Relaxed point defects in TiB2 (P6/mmm)

Each is one defect in a periodic cell, named by the atoms that it adds and removes. Nearby atoms may have rearranged, and its site needn't be the most stable one. Unless it was free, the lattice is the bulk crystal's, which may come from another functional.

Al in place of one B atom (AlB53Ti27), relaxed in r2SCAN:
81
Lattice="9.075 0 -3.2218 -4.5375 7.8592 -3.2218 4.5375 7.8592 3.2218" pbc="T T T"
B 4.541 6.103 -4.832
B 3.009 6.951 -4.83
B 6.072 6.951 -4.833
B 2.864 8.639 -4.832
B 6.218 8.639 -4.832
Al 4.541 9.607 -4.832
Ti 7.509 2.655 -3.259
Ti 4.534 2.622 -3.222
Ti 0.003 5.235 -3.221
Ti 3.025 5.235 -3.22
Ti 6.052 5.241 -3.221
Ti -1.492 7.848 -3.229
Ti 1.498 7.848 -3.212
Ti 4.541 7.795 -3.182
Ti 7.586 7.853 -3.213
Ti 2.971 10.513 -3.182
Ti 6.11 10.514 -3.182
Ti 7.566 13.1 -3.221
B 4.518 0.874 -1.614
B 3.023 1.745 -1.617
B 6.012 1.75 -1.611
B 0.005 3.495 -1.612
B 3.029 3.496 -1.615
B 6.044 3.5 -1.61
B 9.078 3.685 -1.61
B -1.504 4.365 -1.617
B 1.515 4.373 -1.615
B 4.538 4.37 -1.61
B 7.543 4.402 -1.609
B 10.613 4.402 -1.611
B -1.498 6.096 -1.614
B 1.518 6.113 -1.61
B 4.54 6.113 -1.605
B 7.555 6.134 -1.606
B 10.601 6.134 -1.614
B 0.006 6.986 -1.61
B 3.023 6.986 -1.604
B 6.054 6.994 -1.603
B 9.078 6.991 -1.61
B 0.025 8.733 -1.606
B 3.029 8.732 -1.608
B 6.054 8.736 -1.608
B 9.078 8.737 -1.61
B -1.468 9.61 -1.609
B 1.521 9.604 -1.603
B 4.541 9.607 -1.629
B 7.57 9.604 -1.604
B 10.586 9.604 -1.615
B -1.5 11.359 -1.61
B 1.515 11.355 -1.605
B 4.538 11.354 -1.608
B 7.567 11.354 -1.605
B 10.589 11.354 -1.615
B 0.006 12.229 -1.61
B 3.029 12.232 -1.604
B 6.047 12.224 -1.603
B 9.078 12.224 -1.61
B 3.026 13.972 -1.61
B 6.041 13.955 -1.606
B 4.537 14.845 -1.61
Ti 4.541 2.623 0.001
Ti 1.573 2.654 -0.038
Ti 3.032 5.247 0
Ti 6.05 5.247 0.002
Ti 0.006 5.263 -0.007
Ti 9.075 5.263 0.009
Ti 1.52 7.864 0.001
Ti 4.541 7.866 0.001
Ti 7.561 7.864 0.001
Ti 10.57 7.852 -0.007
Ti 0.01 10.481 0.002
Ti 3.033 10.478 0.001
Ti 6.049 10.478 0.001
Ti 1.519 13.094 0
Ti 0.003 15.654 -0.038
B 4.542 6.113 1.607
B 3.028 6.994 1.605
B 6.058 6.986 1.607
B 3.027 8.736 1.61
B 6.052 8.732 1.61
B 4.541 9.607 1.631
